Relaxed structures: Ba4SSe3

Films of Ba4SSe3 with (11-20) faces were cut to different thicknesses. Each has the bulk's composition, and bare surfaces. Indices refer to the conventional cell of the ordered crystal (R-3m). On the cubic axes of the simpler crystal in which S and Se aren't told apart, (11-20) is of the type {110}. The in-plane lattice was held at the bulk's, and all atoms relaxed.

Ba4SSe3 (R-3m), relaxed in HSE06:
{"group": "R-3m", "cell": {"a": 4.65, "c": 45.593}, "sites": [["Ba", "6c", 0, 0, 0.127], ["Ba", "6c", 0, 0, 0.3757], ["S", "3b", 0, 0, 0.5], ["Se", "3a", 0, 0, 0], ["Se", "6c", 0, 0, 0.2487]]}

Ba4SSe3 (R-3m), relaxed in r2SCAN+D4:
{"group": "R-3m", "cell": {"a": 4.646, "c": 45.537}, "sites": [["Ba", "6c", 0, 0, 0.127], ["Ba", "6c", 0, 0, 0.3757], ["S", "3b", 0, 0, 0.5], ["Se", "3a", 0, 0, 0], ["Se", "6c", 0, 0, 0.2487]]}

The (11-20) surface of Ba4SSe3 (R-3m), 4.6 Å film, relaxed in HSE06:
16
Lattice="15.4331 0.0003 0 -1.4012 7.9313 0 0 0 15.2953" pbc="T T F"
Se 3.537 2.021 6.575
Se -0.701 3.966 6.599
Se 10.495 5.911 6.575
Ba 13.308 0.973 6.709
Ba 9.078 2.88 6.694
Ba 4.954 5.052 6.694
Ba 0.724 6.958 6.709
S 7.717 0 6.822
S 7.016 3.966 8.474
Ba 5.654 1.086 8.601
Ba 1.424 2.993 8.587
Ba 12.608 4.939 8.587
Ba 8.377 6.846 8.601
Se 0 0 8.697
Se 11.196 1.945 8.721
Se 2.836 5.986 8.721

The (11-20) surface of Ba4SSe3 (R-3m), 4.6 Å film, relaxed in PBEsol:
16
Lattice="15.2345 0 0 -1.3833 7.83 0 0 0 15.2953" pbc="T T F"
Se 3.492 1.999 6.603
Se -0.692 3.915 6.627
Se 10.359 5.831 6.603
Ba 13.136 0.959 6.689
Ba 8.962 2.84 6.674
Ba 4.889 4.99 6.674
Ba 0.715 6.871 6.689
S 7.617 0 6.845
S 6.926 3.915 8.45
Ba 5.581 1.075 8.621
Ba 1.407 2.956 8.607
Ba 12.445 4.874 8.607
Ba 8.27 6.755 8.621
Se 0 0 8.668
Se 11.051 1.916 8.692
Se 2.8 5.914 8.692

The (11-20) surface of Ba4SSe3 (R-3m), 4.6 Å film, relaxed in r2SCAN:
16
Lattice="15.4621 -0.0002 0 -1.4041 7.9476 0 0 0 15.2953" pbc="T T F"
Se 3.545 2.024 6.578
Se -0.702 3.974 6.603
Se 10.513 5.923 6.578
Ba 13.332 0.976 6.696
Ba 9.095 2.887 6.68
Ba 4.963 5.06 6.68
Ba 0.726 6.972 6.696
S 7.731 0 6.82
S 7.029 3.974 8.475
Ba 5.665 1.086 8.615
Ba 1.428 2.998 8.599
Ba 12.63 4.949 8.599
Ba 8.393 6.861 8.615
Se 0 0 8.692
Se 11.215 1.949 8.717
Se 2.843 5.998 8.717

The (11-20) surface of Ba4SSe3 (R-3m), 4.6 Å film, relaxed in r2SCAN+D4:
16
Lattice="15.4144 -0.0004 0 -1.3999 7.9236 0 0 0 15.2953" pbc="T T F"
Se 3.535 2.019 6.577
Se -0.7 3.962 6.603
Se 10.48 5.905 6.577
Ba 13.291 0.972 6.69
Ba 9.067 2.878 6.672
Ba 4.948 5.046 6.672
Ba 0.724 6.951 6.69
S 7.707 0 6.82
S 7.007 3.962 8.476
Ba 5.648 1.084 8.623
Ba 1.424 2.989 8.606
Ba 12.591 4.934 8.606
Ba 8.367 6.84 8.623
Se 0 0 8.693
Se 11.18 1.943 8.718
Se 2.835 5.98 8.718

The (11-20) surface of Ba4SSe3 (R-3m), 6.9 Å film, relaxed in HSE06:
24
Lattice="15.4331 0.0003 0 -1.4012 7.9313 0 0 0 17.5907" pbc="T T F"
Se 3.562 2.032 6.487
Se -0.701 3.966 6.514
Se 10.47 5.9 6.487
Ba 13.312 0.977 6.577
Ba 9.011 2.868 6.637
Ba 5.021 5.063 6.637
Ba 0.72 6.954 6.577
S 7.717 0 6.678
Se 0 0 8.795
Ba 5.643 1.041 8.795
Se 11.202 1.946 8.795
Ba 1.435 2.99 8.795
S 7.016 3.966 8.795
Ba 12.597 4.941 8.795
Se 2.83 5.985 8.795
Ba 8.389 6.891 8.795
S 7.717 0 10.913
Ba 13.312 0.977 11.013
Ba 9.011 2.868 10.953
Ba 5.021 5.063 10.953
Ba 0.72 6.954 11.013
Se 3.562 2.032 11.103
Se -0.701 3.966 11.077
Se 10.47 5.9 11.103

The (11-20) surface of Ba4SSe3 (R-3m), 6.9 Å film, relaxed in PBEsol:
24
Lattice="15.2345 0 0 -1.3833 7.83 0 0 0 17.5907" pbc="T T F"
Se 3.514 2.009 6.519
Se -0.692 3.915 6.546
Se 10.337 5.821 6.519
Ba 13.141 0.963 6.596
Ba 0.711 6.867 6.596
S 7.617 0 6.706
Ba 8.896 2.837 6.655
Ba 4.955 4.993 6.655
Se 0 0 8.795
Ba 5.572 1.027 8.795
Se 11.059 1.921 8.795
Ba 1.415 2.952 8.795
S 6.926 3.915 8.795
Ba 12.436 4.878 8.795
Se 2.792 5.909 8.795
Ba 8.28 6.803 8.795
S 7.617 0 10.885
Ba 8.896 2.837 10.936
Ba 4.955 4.993 10.936
Ba 13.141 0.963 10.995
Se -0.692 3.915 11.045
Ba 0.711 6.867 10.995
Se 3.514 2.009 11.072
Se 10.337 5.821 11.072

The (11-20) surface of Ba4SSe3 (R-3m), 6.9 Å film, relaxed in r2SCAN:
24
Lattice="15.4621 -0.0002 0 -1.4041 7.9476 0 0 0 17.5907" pbc="T T F"
Se 3.568 2.036 6.486
Se -0.702 3.974 6.512
Se 10.49 5.911 6.486
Ba 13.337 0.979 6.567
Ba 9.03 2.878 6.625
Ba 5.028 5.069 6.625
Ba 0.721 6.968 6.567
S 7.731 0 6.672
Se 0 0 8.795
Ba 5.654 1.042 8.795
Se 11.223 1.95 8.795
Ba 1.437 2.996 8.795
S 7.029 3.974 8.795
Ba 12.621 4.951 8.795
Se 2.835 5.997 8.795
Ba 8.404 6.906 8.795
S 7.731 0 10.919
Ba 13.337 0.979 11.024
Ba 9.03 2.878 10.965
Ba 5.028 5.069 10.965
Ba 0.721 6.968 11.024
Se 3.568 2.036 11.105
Se -0.702 3.974 11.078
Se 10.49 5.911 11.105

The (11-20) surface of Ba4SSe3 (R-3m), 6.9 Å film, relaxed in r2SCAN+D4:
24
Lattice="15.4144 -0.0004 0 -1.3999 7.9236 0 0 0 17.5907" pbc="T T F"
Se 3.558 2.03 6.486
Se -0.7 3.962 6.513
Se 10.457 5.893 6.486
Ba 13.295 0.975 6.565
Ba 9.002 2.871 6.623
Ba 5.013 5.053 6.623
Ba 0.719 6.948 6.565
S 7.707 0 6.672
Se 0 0 8.795
Ba 5.637 1.039 8.795
Se 11.189 1.944 8.795
Ba 1.432 2.987 8.795
S 7.007 3.962 8.795
Ba 12.582 4.936 8.795
Se 2.826 5.979 8.795
Ba 8.377 6.885 8.795
S 7.707 0 10.918
Ba 13.295 0.975 11.026
Ba 9.002 2.871 10.968
Ba 5.013 5.053 10.968
Ba 0.719 6.948 11.026
Se 3.558 2.03 11.105
Se -0.7 3.962 11.078
Se 10.457 5.893 11.105

The (11-20) surface of Ba4SSe3 (R-3m), 9.2 Å film, relaxed in HSE06:
32
Lattice="15.4331 0.0003 0 -1.4012 7.9313 0 0 0 19.886" pbc="T T F"
Se 3.574 2.021 6.512
Se -0.701 3.966 6.494
Se 10.458 5.911 6.512
Ba 13.305 0.969 6.574
Ba 9.023 2.893 6.65
Ba 5.008 5.038 6.65
Ba 0.726 6.963 6.574
S 7.717 0 6.746
Ba 1.419 2.988 8.638
Ba 12.613 4.943 8.638
Se 0 0 8.675
Ba 5.655 1.043 8.699
Se 11.212 1.948 8.69
S 7.016 3.966 8.653
Se 2.82 5.983 8.69
Ba 8.377 6.889 8.699
S 7.717 0 11.233
Ba 13.313 0.977 11.248
Se 3.521 2.018 11.196
Ba 9.078 2.923 11.187
Se -0.701 3.966 11.211
Ba 4.954 5.008 11.187
Se 10.511 5.914 11.196
Ba 0.718 6.954 11.248
S 7.016 3.966 13.14
Ba 5.709 1.073 13.236
Ba 8.323 6.859 13.236
Ba 1.427 2.997 13.312
Ba 12.605 4.934 13.312
Se 0 0 13.393
Se 11.158 1.945 13.375
Se 2.874 5.986 13.375

The (11-20) surface of Ba4SSe3 (R-3m), 9.2 Å film, relaxed in PBEsol:
32
Lattice="15.2345 0 0 -1.3833 7.83 0 0 0 19.886" pbc="T T F"
Ba 13.136 0.954 6.599
Se 3.53 1.997 6.573
Se -0.692 3.915 6.551
Se 10.322 5.833 6.573
Ba 0.716 6.876 6.599
Ba 8.907 2.857 6.673
Ba 4.945 4.973 6.673
S 7.617 0 6.798
Se 0 0 8.69
Ba 5.584 1.029 8.741
Se 11.069 1.92 8.699
Ba 1.4 2.952 8.679
S 6.926 3.915 8.67
Ba 12.451 4.878 8.679
Se 2.782 5.91 8.699
Ba 8.267 6.801 8.741
Ba 8.959 2.886 11.145
Ba 4.892 4.944 11.145
S 7.617 0 11.216
Ba 13.143 0.963 11.207
Se 3.474 1.995 11.187
Se -0.692 3.915 11.196
Se 10.377 5.835 11.187
Ba 0.708 6.867 11.207
S 6.926 3.915 13.088
Ba 5.636 1.058 13.213
Ba 8.215 6.772 13.213
Se 0 0 13.335
Se 11.013 1.918 13.313
Ba 1.407 2.961 13.287
Ba 12.444 4.869 13.287
Se 2.838 5.912 13.313

The (11-20) surface of Ba4SSe3 (R-3m), 9.2 Å film, relaxed in r2SCAN:
32
Lattice="15.4621 -0.0002 0 -1.4041 7.9476 0 0 0 19.886" pbc="T T F"
Se 3.583 2.025 6.513
Se -0.702 3.974 6.493
Se 10.475 5.922 6.513
Ba 13.331 0.97 6.562
Ba 9.04 2.901 6.636
Ba 5.018 5.046 6.636
Ba 0.727 6.977 6.562
S 7.731 0 6.74
Ba 1.421 2.994 8.647
Ba 12.637 4.953 8.647
Se 0 0 8.678
Ba 5.666 1.042 8.709
Se 11.233 1.952 8.689
S 7.029 3.974 8.662
Se 2.825 5.995 8.689
Ba 8.392 6.905 8.709
S 7.731 0 11.224
Ba 13.339 0.979 11.239
Se 3.527 2.021 11.197
Ba 9.094 2.931 11.177
Se -0.702 3.974 11.208
Ba 4.964 5.016 11.177
Se 10.531 5.926 11.197
Ba 0.719 6.968 11.239
S 7.029 3.974 13.146
Ba 5.72 1.073 13.25
Ba 8.338 6.875 13.25
Ba 1.43 3.004 13.324
Ba 12.628 4.944 13.324
Se 0 0 13.393
Se 11.177 1.948 13.373
Se 2.881 5.999 13.373

The (11-20) surface of Ba4SSe3 (R-3m), 9.2 Å film, relaxed in r2SCAN+D4:
32
Lattice="15.4144 -0.0004 0 -1.3999 7.9236 0 0 0 19.886" pbc="T T F"
Se 3.573 2.02 6.518
Se -0.7 3.962 6.497
Se 10.442 5.903 6.518
Ba 13.289 0.966 6.562
Ba 9.012 2.892 6.637
Ba 5.003 5.031 6.637
Ba 0.725 6.957 6.562
S 7.707 0 6.745
Se 0 0 8.683
Ba 5.65 1.039 8.717
Se 11.199 1.946 8.694
Ba 1.417 2.986 8.654
S 7.007 3.962 8.668
Ba 12.598 4.938 8.654
Se 2.816 5.977 8.694
Ba 8.365 6.884 8.717
S 7.707 0 11.218
Ba 13.297 0.976 11.232
Se 3.516 2.016 11.192
Ba 9.065 2.923 11.169
Se -0.7 3.962 11.203
Ba 4.95 5.001 11.169
Se 10.499 5.908 11.192
Ba 0.717 6.948 11.232
S 7.007 3.962 13.141
Ba 5.703 1.069 13.25
Ba 8.312 6.854 13.25
Ba 1.425 2.995 13.324
Ba 12.589 4.928 13.324
Se 0 0 13.389
Se 11.142 1.942 13.369
Se 2.873 5.982 13.369

The (11-20) surface of Ba4SSe3 (R-3m), 11.5 Å film, relaxed in HSE06:
40
Lattice="15.4331 0.0003 0 -1.4012 7.9313 0 0 0 22.1814" pbc="T T F"
Ba 13.29 0.971 6.544
Se 3.593 2.023 6.48
Se -0.701 3.966 6.454
Se 10.439 5.908 6.48
Ba 0.742 6.961 6.544
Ba 9.006 2.892 6.645
Ba 5.026 5.04 6.645
S 7.717 0 6.707
Se 0 0 8.671
Ba 5.66 1.027 8.733
Se 11.199 1.955 8.718
Ba 1.424 2.99 8.653
S 7.016 3.966 8.736
Ba 12.608 4.942 8.653
Se 2.833 5.977 8.718
Ba 8.372 6.904 8.733
S 7.717 0 11.091
Ba 13.33 0.983 11.091
Se 3.515 2.021 11.091
Ba 9.043 2.93 11.091
Se -0.701 3.966 11.091
Ba 4.989 5.001 11.091
Se 10.517 5.911 11.091
Ba 0.702 6.949 11.091
Ba 5.66 1.027 13.449
S 7.016 3.966 13.445
Ba 8.372 6.904 13.449
Se 0 0 13.51
Se 11.199 1.955 13.464
Ba 1.424 2.99 13.529
Ba 12.608 4.942 13.529
Se 2.833 5.977 13.464
S 7.717 0 15.474
Ba 9.006 2.892 15.536
Ba 5.026 5.04 15.536
Ba 13.29 0.971 15.637
Ba 0.742 6.961 15.637
Se 3.593 2.023 15.702
Se -0.701 3.966 15.728
Se 10.439 5.908 15.702

The (11-20) surface of Ba4SSe3 (R-3m), 11.5 Å film, relaxed in PBEsol:
40
Lattice="15.2345 0 0 -1.3833 7.83 0 0 0 22.1814" pbc="T T F"
Se 3.547 1.999 6.547
Se -0.692 3.915 6.518
Se 10.304 5.831 6.547
Ba 13.118 0.958 6.59
Ba 0.733 6.872 6.59
Ba 8.89 2.857 6.688
Ba 4.961 4.973 6.688
S 7.617 0 6.765
Se 0 0 8.703
Se 11.055 1.929 8.75
Ba 1.404 2.952 8.694
Ba 12.447 4.878 8.694
Se 2.796 5.901 8.75
Ba 5.589 1.015 8.774
S 6.926 3.915 8.768
Ba 8.263 6.815 8.774
S 7.617 0 11.091
Ba 13.159 0.968 11.091
Se 3.466 1.997 11.091
Ba 8.926 2.893 11.091
Se -0.692 3.915 11.091
Ba 4.925 4.937 11.091
Se 10.385 5.833 11.091
Ba 0.692 6.862 11.091
Ba 5.589 1.015 13.407
Se 11.055 1.929 13.431
S 6.926 3.915 13.413
Se 2.796 5.901 13.431
Ba 8.263 6.815 13.407
Se 0 0 13.478
Ba 1.404 2.952 13.487
Ba 12.447 4.878 13.487
S 7.617 0 15.417
Ba 8.89 2.857 15.494
Ba 4.961 4.973 15.494
Ba 13.118 0.958 15.591
Se 3.547 1.999 15.634
Se 10.304 5.831 15.634
Ba 0.733 6.872 15.591
Se -0.692 3.915 15.663

The (11-20) surface of Ba4SSe3 (R-3m), 11.5 Å film, relaxed in r2SCAN:
40
Lattice="15.4621 -0.0002 0 -1.4041 7.9476 0 0 0 22.1814" pbc="T T F"
Se -0.702 3.974 6.448
Ba 13.315 0.973 6.529
Se 3.6 2.028 6.474
Se 10.458 5.92 6.474
Ba 0.743 6.975 6.529
Ba 9.024 2.9 6.628
Ba 5.034 5.048 6.628
S 7.731 0 6.696
Se 0 0 8.669
Ba 5.671 1.029 8.733
Se 11.22 1.959 8.715
Ba 1.426 2.996 8.653
S 7.029 3.974 8.736
Ba 12.632 4.952 8.653
Se 2.838 5.989 8.715
Ba 8.387 6.919 8.733
S 7.731 0 11.091
Ba 13.355 0.984 11.091
Se 3.52 2.024 11.091
Ba 9.062 2.938 11.091
Se -0.702 3.974 11.091
Ba 4.996 5.009 11.091
Se 10.538 5.923 11.091
Ba 0.703 6.963 11.091
Ba 5.671 1.029 13.448
S 7.029 3.974 13.445
Ba 8.387 6.919 13.448
Se 0 0 13.513
Se 11.22 1.959 13.466
Ba 1.426 2.996 13.529
Ba 12.632 4.952 13.529
Se 2.838 5.989 13.466
S 7.731 0 15.485
Ba 9.024 2.9 15.554
Ba 5.034 5.048 15.554
Ba 13.315 0.973 15.652
Se 3.6 2.028 15.707
Se -0.702 3.974 15.733
Se 10.458 5.92 15.707
Ba 0.743 6.975 15.652

The (11-20) surface of Ba4SSe3 (R-3m), 11.5 Å film, relaxed in r2SCAN+D4:
40
Lattice="15.4144 -0.0004 0 -1.3999 7.9236 0 0 0 22.1814" pbc="T T F"
Ba 13.273 0.969 6.533
Se 3.59 2.022 6.482
Se -0.7 3.962 6.454
Se 10.424 5.901 6.482
Ba 0.742 6.954 6.533
Ba 8.995 2.891 6.631
Ba 5.019 5.032 6.631
S 7.707 0 6.704
Se 0 0 8.676
Ba 5.654 1.026 8.742
Se 11.185 1.952 8.722
Ba 1.421 2.987 8.66
S 7.007 3.962 8.744
Ba 12.593 4.936 8.66
Se 2.829 5.971 8.722
Ba 8.361 6.897 8.742
S 7.707 0 11.091
Ba 13.314 0.98 11.091
Se 3.508 2.019 11.091
Ba 9.034 2.929 11.091
Se -0.7 3.962 11.091
Ba 4.981 4.994 11.091
Se 10.506 5.904 11.091
Ba 0.701 6.943 11.091
Ba 5.654 1.026 13.44
S 7.007 3.962 13.437
Ba 8.361 6.897 13.44
Se 0 0 13.506
Se 11.185 1.952 13.459
Ba 1.421 2.987 13.521
Ba 12.593 4.936 13.521
Se 2.829 5.971 13.459
S 7.707 0 15.478
Ba 8.995 2.891 15.55
Ba 5.019 5.032 15.55
Ba 13.273 0.969 15.649
Ba 0.742 6.954 15.649
Se 3.59 2.022 15.7
Se -0.7 3.962 15.727
Se 10.424 5.901 15.7
